Relaxed crystal structures

Be3SiB2 (I-42d), relaxed in PBE:
{"group": "I-42d", "cell": {"a": 4.701, "c": 9.36}, "sites": [["Si", "4a", 0, 0, 0], ["Be", "4b", 0, 0, 0.5], ["Be", "8c", 0, 0, 0.2581], ["B", "8d", 0.2442, 0.25, 0.125]]}

Be4SiB4 (Cc), relaxed in PBE:
{"group": "Cc", "cell": {"a": 5.624, "b": 9.71, "c": 5.599, "beta": 109.36}, "sites": [["B", "4a", 0, 0.0822, 0], ["Si", "4a", 0.0037, 0.417, 0.0003], ["Be", "4a", 0.0084, 0.7486, -0.0011], ["B", "4a", 0.358, 0.0813, 0.1193], ["B", "4a", 0.3845, 0.4242, 0.1306], ["B", "4a", 0.3894, 0.743, 0.1185], ["Be", "4a", 0.7823, 0.0885, 0.2547], ["Be", "4a", 0.7408, 0.4072, 0.2516], ["Be", "4a", 0.757, 0.7521, 0.253]]}

Be3SiB2 (Pn-3m), relaxed in PBE:
{"group": "Pn-3m", "origin": 1, "cell": {"a": 4.686}, "sites": [["Si", "2a", 0, 0, 0], ["B", "4b", 0.25, 0.25, 0.25], ["Be", "6d", 0, 0.5, 0.5]]}

Be5B2 (I41/amd), relaxed in PBE:
{"group": "I4_1/amd", "origin": 1, "cell": {"a": 4.741, "c": 9.065}, "sites": [["Be", "4a", 0, 0, 0], ["B", "8e", 0, 0, 0.2395], ["Be", "16f", 0.2775, 0.25, 0.125]]}

Be11Si2B6 (C222), relaxed in PBE:
{"group": "C222", "cell": {"a": 4.693, "b": 14.032, "c": 4.696}, "sites": [["Be", "2a", 0, 0, 0], ["B", "2b", 0, 0.5, 0], ["B", "2d", 0, 0, 0.5], ["B", "4g", 0, 0.1651, 0], ["B", "4h", 0, 0.3303, 0.5], ["Be", "8l", 0.269, 0.0788, 0.2698], ["Be", "8l", 0.2588, 0.0866, 0.7405], ["Si", "4k", 0.25, 0.25, 0.247], ["Be", "4k", 0.25, 0.25, 0.7502]]}

Be5SiB3 (Imm2), relaxed in PBE:
{"group": "Imm2", "cell": {"a": 3.278, "b": 9.872, "c": 4.66}, "sites": [["Si", "2a", 0, 0, 0], ["Be", "4d", 0, 0.3329, 0.0049], ["Be", "2a", 0, 0, 0.5047], ["Be", "4d", 0, 0.3227, 0.5002], ["B", "2b", 0, 0.5, 0.7539], ["B", "4d", 0, 0.1669, 0.7541]]}
